Relaxed structures from a DFT study of Sn on In's site next to interstitial O in In2O3 (Ia-3); on the In site with 6 O at 2.13 to 2.23 Å

They can include metastable forms, forms that only their symmetry keeps from distorting, and reference structures, such as a clean host or a free molecule. Many lattices were held, and may come from another functional. Learned potentials proposed many of the starting structures, and made any amorphous part.

A supercell with the defect (63 In, 97 O and 1 Sn atoms, charge -1), relaxed in r2SCAN:
161
Lattice="0 -10.157 -10.157 0 -10.157 10.157 -10.157 0 10.157" pbc="T T T"
In -2.195 -10.16 -7.602
In -0.003 -7.611 -7.258
O -0.968 -11.578 -6.4
O -1.441 -8.814 -6.028
In -2.547 -12.332 -5.076
In -5.075 -10.153 -5.076
In -0.013 -10.148 -5.069
In -0.001 -5.08 -5.076
O -1.418 -13.816 -4.117
O -3.643 -8.811 -4.108
O -4.11 -11.578 -3.734
O -0.969 -6.507 -3.735
O -1.341 -11.097 -3.638
In -0.003 -12.682 -2.883
In -2.172 -15.212 -2.55
In -2.885 -10.149 -2.537
In -2.197 -5.08 -2.535
In -0.089 -17.839 -2.283
In -5.07 -12.699 -2.2
In -0.01 -7.618 -2.192
O -3.726 -14.268 -1.428
O -6.411 -11.132 -1.429
O -1.343 -9.19 -1.429
O -0.961 -13.811 -1.329
O -4.107 -8.73 -1.339
O -0.964 -3.669 -1.322
O -1.424 -16.641 -0.977
O -3.648 -11.501 -0.963
O -1.429 -6.421 -0.972
In -2.531 -13.044 0.003
In -7.608 -12.373 0.002
In -5.084 -10.153 -0.006
In -0.005 -10.156 0.001
In -2.543 -7.962 0.002
In -0.002 -5.091 0.007
In -2.54 -2.872 -0.003
In -10.137 -10.205 0.061
O -6.526 -8.816 0.937
O -3.647 -16.595 0.962
O -1.427 -11.507 0.987
O -3.658 -6.42 0.965
O -1.436 -1.389 1.034
O -4.108 -13.827 1.333
O -6.05 -11.583 1.332
O -0.964 -8.725 1.289
O -4.105 -3.651 1.339
O -0.952 -18.905 1.406
O -1.337 -14.274 1.428
O -3.759 -9.193 1.422
O -6.429 -6.049 1.414
O -1.342 -4.142 1.434
O -8.812 -11.162 1.454
In -0.01 -12.679 2.233
In -5.082 -7.606 2.204
In -0.016 -2.563 2.214
In -2.879 -15.244 2.536
In -2.215 -10.169 2.529
In -7.293 -10.142 2.52
In -2.876 -5.107 2.566
In -5.08 -12.704 2.865
In -0.002 -7.617 2.862
In -5.085 -2.543 2.882
O -3.761 -11.155 3.647
O -4.112 -16.663 3.731
O -1.345 -16.203 3.658
O -6.407 -14.261 3.652
O -9.156 -13.78 3.733
O -8.836 -9.189 3.656
O -6.101 -8.721 3.701
O -4.095 -6.513 3.749
O -1.323 -6.05 3.682
O -6.428 -4.101 3.662
O -3.748 -0.961 3.654
O -0.978 -11.551 3.797
O -1.472 -8.797 3.955
O -3.65 -13.904 4.107
O -6.529 -11.501 4.082
O -8.737 -6.409 4.11
O -3.656 -3.727 4.107
In -10.13 -15.171 5.046
In -5.153 -10.173 5.041
In -2.539 -17.428 5.086
In -5.073 -15.232 5.08
In -7.604 -13.023 5.091
In -2.539 -12.376 5.079
In -7.647 -7.959 5.077
In -5.057 -5.09 5.072
In -7.638 -2.848 5.087
In -0.145 -10.001 5.231
In -2.439 -7.343 5.203
O -3.885 -8.81 5.945
O -6.492 -16.554 6.046
O -1.429 -13.939 6.042
O -8.736 -11.479 6.048
O -6.52 -6.406 6.033
O -6.004 -13.775 6.414
O -9.222 -8.718 6.419
O -6.043 -3.65 6.414
O -6.362 -19.354 6.512
O -3.737 -16.202 6.506
O -8.775 -14.213 6.508
O -4.074 -11.471 6.454
O -6.502 -9.194 6.49
O -0.835 -6.252 6.456
O -3.711 -6.06 6.513
O -8.807 -4.106 6.502
O -1.415 -11.296 6.616
O -1.484 -8.721 6.604
In -5.121 -7.619 7.23
In -5.075 -17.771 7.276
Sn -2.793 -10.019 7.517
In -7.279 -15.229 7.624
In -7.985 -10.156 7.625
In -7.269 -5.077 7.611
In -5.053 -12.665 7.958
O -8.816 -16.21 8.73
O -3.734 -14.254 8.733
O -6.421 -11.122 8.736
O -4.076 -8.774 8.71
O -8.811 -6.046 8.725
O -6.044 -16.656 8.814
O -9.193 -11.582 8.826
O -6.039 -6.522 8.808
O -9.157 -1.452 8.838
O -1.488 -9.447 9.017
O -3.608 -11.458 9.119
O -8.81 -18.982 9.18
O -6.493 -13.882 9.183
O -8.736 -8.816 9.187
O -6.49 -3.752 9.186
In -7.652 -17.438 10.129
In -10.156 -15.259 10.144
In -5.06 -10.169 10.134
In -7.615 -7.281 10.148
In -5.061 -5.096 10.14
In -5.08 -15.233 10.158
In -7.618 -12.357 10.165
In -2.519 -7.995 10.194
O -8.744 -13.888 11.133
O -6.494 -8.824 11.109
O -8.728 -3.752 11.129
O -9.193 -16.658 11.506
O -6.046 -11.575 11.5
O -9.176 -6.512 11.481
O -8.822 -11.126 11.585
O -3.747 -9.202 11.572
O -6.405 -6.05 11.568
In -5.078 -7.625 12.344
In -7.96 -15.228 12.691
In -7.303 -10.147 12.708
In -7.942 -5.079 12.687
O -8.845 -9.174 13.83
O -9.192 -13.806 13.902
O -6.042 -8.733 13.882
O -8.703 -6.392 14.234
O -6.511 -11.489 14.27
In -7.59 -7.938 15.208
O -8.794 -11.465 16.216
O -9.01 -8.675 16.582
In -10.14 -12.724 17.459
In -7.944 -10.15 17.772
